Relaxed structures: Fm-3m PrN(100) on Fm-3m MgO(100)

5 cells of PrN(100) on 8 of MgO(100), with [031] along [001]; the film is strained by +1.8% and +1.8% in the plane and −0.8% along its normal. The learned potential PET-MAD placed the film on the substrate, for up to three pairs of terminations. DFT then relaxed up to 6 Å on each side of the interface, with the rest of the substrate held and the rest of the film rigid, and the same atoms of each slab alone.

The interface (72 Mg, 45 N, 72 O and 45 Pr atoms), relaxed in r2SCAN+rVV10:
234
Lattice="5.9181 5.9181 0 -5.9181 5.9181 0 0 0 53.76" pbc="T T F"
O 1.477 1.479 6.758
Mg -0.003 2.959 6.774
Mg 2.956 2.959 6.774
O -1.482 4.438 6.758
O 1.477 4.438 6.758
O 4.436 4.438 6.758
Mg -2.962 5.918 6.774
Mg -0.003 5.918 6.774
Mg 2.956 5.918 6.774
Mg 5.915 5.918 6.774
O -1.482 7.397 6.758
O 1.477 7.398 6.758
O 4.436 7.397 6.758
Mg -0.003 8.877 6.774
Mg 2.956 8.877 6.774
O 1.477 10.357 6.758
Mg 1.477 1.479 8.862
O -0.003 2.958 8.881
O 2.956 2.959 8.881
Mg -1.482 4.439 8.862
Mg 1.477 4.439 8.862
Mg 4.436 4.439 8.862
O -2.962 5.918 8.881
O -0.003 5.918 8.881
O 2.956 5.918 8.881
O 5.915 5.918 8.881
Mg -1.482 7.397 8.862
Mg 1.477 7.397 8.862
Mg 4.436 7.397 8.862
O -0.003 8.877 8.881
O 2.956 8.877 8.881
Mg 1.477 10.357 8.862
O 1.478 1.479 10.974
Mg -0.002 2.959 10.957
Mg 2.957 2.959 10.957
O -1.481 4.438 10.974
O 1.478 4.438 10.974
O 4.437 4.438 10.974
Mg -2.961 5.918 10.957
Mg -0.002 5.918 10.957
Mg 2.957 5.918 10.957
Mg 5.916 5.918 10.957
O -1.481 7.397 10.974
O 1.478 7.397 10.974
O 4.437 7.397 10.974
Mg -0.002 8.877 10.957
Mg 2.957 8.877 10.957
O 1.478 10.356 10.974
O 0 0 13.057
Mg -1.48 1.48 13.057
Mg 1.48 1.48 13.057
O -2.959 2.959 13.057
O 0 2.959 13.057
O 2.959 2.959 13.057
Mg -4.439 4.439 13.057
Mg -1.48 4.439 13.057
Mg 1.479 4.439 13.057
Mg 4.439 4.439 13.057
O -2.959 5.918 13.057
O 0 5.918 13.057
O 2.959 5.918 13.057
Mg -1.48 7.398 13.057
Mg 1.479 7.398 13.057
O 0 8.877 13.057
Mg 0 0 15.149
O -1.48 1.48 15.149
O 1.48 1.48 15.149
Mg -2.959 2.959 15.149
Mg 0 2.959 15.149
Mg 2.959 2.959 15.149
O -4.439 4.439 15.149
O -1.48 4.439 15.149
O 1.479 4.439 15.149
O 4.439 4.439 15.149
Mg -2.959 5.918 15.149
Mg 0 5.918 15.149
Mg 2.959 5.918 15.149
O -1.48 7.398 15.149
O 1.479 7.398 15.149
Mg 0 8.877 15.149
O 0 0 17.242
Mg -1.48 1.48 17.242
Mg 1.48 1.48 17.242
O -2.959 2.959 17.242
O 0 2.959 17.242
O 2.959 2.959 17.242
Mg -4.439 4.439 17.242
Mg -1.48 4.439 17.242
Mg 1.479 4.439 17.242
Mg 4.439 4.439 17.242
O -2.959 5.918 17.242
O 0 5.918 17.242
O 2.959 5.918 17.242
Mg -1.48 7.398 17.242
Mg 1.479 7.398 17.242
O 0 8.877 17.242
O -1.474 1.487 19.344
Mg 0.005 2.95 19.343
Mg -2.964 2.968 19.343
O -1.485 4.431 19.344
O 1.485 4.432 19.329
O 4.443 4.442 19.343
Mg -0.011 5.912 19.325
Mg 2.97 5.924 19.325
O -1.484 7.394 19.343
O 1.474 7.404 19.33
Mg -2.953 8.866 19.342
Mg -0.006 8.888 19.343
Mg -5.909 5.924 19.352
Mg -2.968 5.912 19.351
O -4.433 7.394 19.352
O 1.474 10.36 19.353
Mg 1.499 4.421 21.386
O -0.016 5.899 21.379
O 2.975 5.937 21.38
Mg 1.46 7.415 21.387
O 0.012 0.018 21.487
Mg -1.448 1.49 21.455
O 0.02 2.947 21.454
Mg -1.51 4.428 21.454
Mg -4.455 4.478 21.507
Mg 4.467 4.471 21.45
O -2.97 5.899 21.487
Mg -4.422 7.358 21.507
Mg -1.507 7.365 21.45
O -2.942 8.86 21.45
O -0.017 8.894 21.451
O 2.939 8.889 21.455
O 1.532 4.472 23.438
Mg 0.034 5.873 23.374
Mg 2.926 5.963 23.376
O 1.427 7.364 23.44
Mg 0.073 3.017 23.526
Mg -0.055 8.846 23.512
Mg 2.887 8.819 23.528
Mg -2.905 8.907 23.511
O -1.515 1.534 23.594
O -1.442 4.384 23.594
O 4.402 4.498 23.588
O -1.444 7.338 23.587
O -4.383 7.444 23.752
O 1.425 10.31 23.753
Mg -0.07 0.097 23.889
Mg -2.887 5.819 23.888
N -0.269 0.474 26.433
Pr -1.478 2.941 26.433
N -2.682 5.451 26.432
Pr -3.915 7.685 26.443
Pr 0.95 10.044 26.444
Pr 3.322 5.24 26.457
Pr -0.366 6.563 26.457
N 0.823 4.048 26.552
N 2.152 7.798 26.55
N -1.469 8.88 26.552
N -1.478 2.949 28.912
Pr 0.866 4.128 28.945
N 3.28 5.305 28.887
N -0.321 6.515 28.886
Pr 2.096 7.683 28.943
Pr -0.28 0.565 28.957
Pr -2.679 5.327 28.954
N -3.874 7.665 28.956
Pr -1.479 8.863 28.976
N 0.917 10.074 28.957
N -0.294 0.582 31.551
Pr -1.478 2.949 31.551
N 0.889 4.132 31.551
N -2.662 5.316 31.551
Pr 3.256 5.316 31.551
Pr -0.295 6.5 31.551
Pr -3.845 7.683 31.551
N 2.073 7.683 31.551
N -1.478 8.867 31.551
Pr 0.889 10.051 31.551
Pr -0.294 0.582 34.132
N -1.478 2.949 34.132
Pr 0.889 4.132 34.132
Pr -2.662 5.316 34.132
N 3.256 5.316 34.132
N -0.295 6.5 34.132
N -3.845 7.683 34.132
Pr 2.073 7.683 34.132
Pr -1.478 8.867 34.132
N 0.889 10.051 34.132
N -0.294 0.582 36.713
Pr -1.478 2.949 36.713
N 0.889 4.132 36.713
N -2.662 5.316 36.713
Pr 3.256 5.316 36.713
Pr -0.295 6.5 36.713
Pr -3.845 7.683 36.713
N 2.073 7.683 36.713
N -1.478 8.867 36.713
Pr 0.889 10.051 36.713
Pr -0.294 0.582 39.295
N -1.478 2.949 39.295
Pr 0.889 4.132 39.295
Pr -2.662 5.316 39.295
N 3.256 5.316 39.295
N -0.295 6.5 39.295
N -3.845 7.683 39.295
Pr 2.073 7.683 39.295
Pr -1.478 8.867 39.295
N 0.889 10.051 39.295
N -0.294 0.582 41.876
Pr -1.478 2.949 41.876
N 0.889 4.132 41.876
N -2.662 5.316 41.876
Pr 3.256 5.316 41.876
Pr -0.295 6.5 41.876
Pr -3.845 7.683 41.876
N 2.073 7.683 41.876
N -1.478 8.867 41.876
Pr 0.889 10.051 41.876
Pr -0.29 0.585 44.477
Pr 0.893 4.135 44.477
Pr -2.658 5.319 44.477
Pr 2.077 7.686 44.477
Pr -1.474 8.87 44.477
N -1.486 2.952 44.562
N 3.249 5.319 44.562
N -0.302 6.503 44.562
N -3.853 7.687 44.562
N 0.882 10.054 44.562
N -0.297 0.577 46.908
N 0.887 4.128 46.908
N -2.664 5.311 46.908
N 2.07 7.678 46.908
N -1.48 8.862 46.908
Pr -1.477 2.952 47.002
Pr 3.257 5.319 47.002
Pr -0.294 6.503 47.002
Pr -3.845 7.686 47.002
Pr 0.89 10.053 47.002

The strained slab of Fm-3m PrN(100) alone (45 N and 45 Pr atoms), relaxed in r2SCAN+rVV10:
90
Lattice="5.9181 5.9181 0 -5.9181 5.9181 0 0 0 33.6" pbc="T T F"
Pr -1.451 2.961 6.547
Pr 3.284 5.328 6.547
Pr -0.268 6.513 6.547
Pr -3.818 7.696 6.547
Pr 0.916 10.063 6.547
N -0.36 0.541 6.636
N 0.824 4.091 6.636
N -2.727 5.276 6.636
N 2.007 7.643 6.636
N -1.543 8.826 6.636
Pr -0.286 0.583 9.047
N -1.476 2.948 8.992
Pr 0.898 4.134 9.047
Pr -2.653 5.318 9.047
N 3.259 5.315 8.992
N -0.292 6.498 8.992
N -3.843 7.682 8.993
Pr 2.082 7.685 9.047
Pr -1.469 8.868 9.047
N 0.891 10.05 8.992
N -0.294 0.579 11.642
Pr -1.477 2.946 11.642
N 0.89 4.129 11.642
N -2.661 5.313 11.642
Pr 3.257 5.313 11.642
Pr -0.294 6.497 11.642
Pr -3.845 7.68 11.642
N 2.073 7.68 11.642
N -1.477 8.864 11.642
Pr 0.89 10.048 11.642
Pr -0.294 0.579 14.224
N -1.477 2.946 14.224
Pr 0.89 4.129 14.224
Pr -2.661 5.313 14.224
N 3.257 5.313 14.224
N -0.294 6.497 14.224
N -3.845 7.68 14.224
Pr 2.073 7.68 14.224
Pr -1.477 8.864 14.224
N 0.89 10.048 14.224
N -0.294 0.579 16.805
Pr -1.477 2.946 16.805
N 0.89 4.129 16.805
N -2.661 5.313 16.805
Pr 3.257 5.313 16.805
Pr -0.294 6.497 16.805
Pr -3.845 7.68 16.805
N 2.073 7.68 16.805
N -1.477 8.864 16.805
Pr 0.89 10.048 16.805
Pr -0.294 0.579 19.386
N -1.477 2.946 19.386
Pr 0.89 4.129 19.386
Pr -2.661 5.313 19.386
N 3.257 5.313 19.386
N -0.294 6.497 19.386
N -3.845 7.68 19.386
Pr 2.073 7.68 19.386
Pr -1.477 8.864 19.386
N 0.89 10.048 19.386
N -0.294 0.579 21.968
Pr -1.477 2.946 21.968
N 0.89 4.129 21.968
N -2.661 5.313 21.968
Pr 3.257 5.313 21.968
Pr -0.294 6.497 21.968
Pr -3.845 7.68 21.968
N 2.073 7.68 21.968
N -1.477 8.864 21.968
Pr 0.89 10.048 21.968
Pr -0.29 0.582 24.569
Pr 0.894 4.132 24.569
Pr -2.657 5.316 24.569
Pr 2.078 7.683 24.569
Pr -1.473 8.867 24.569
N -1.485 2.949 24.654
N 3.25 5.316 24.654
N -0.301 6.5 24.654
N -3.852 7.684 24.654
N 0.882 10.051 24.654
N -0.296 0.574 27
N 0.888 4.125 27
N -2.663 5.308 27
N 2.071 7.675 27
N -1.48 8.859 27
Pr -1.476 2.949 27.094
Pr 3.258 5.316 27.094
Pr -0.293 6.5 27.094
Pr -3.844 7.683 27.094
Pr 0.891 10.05 27.094
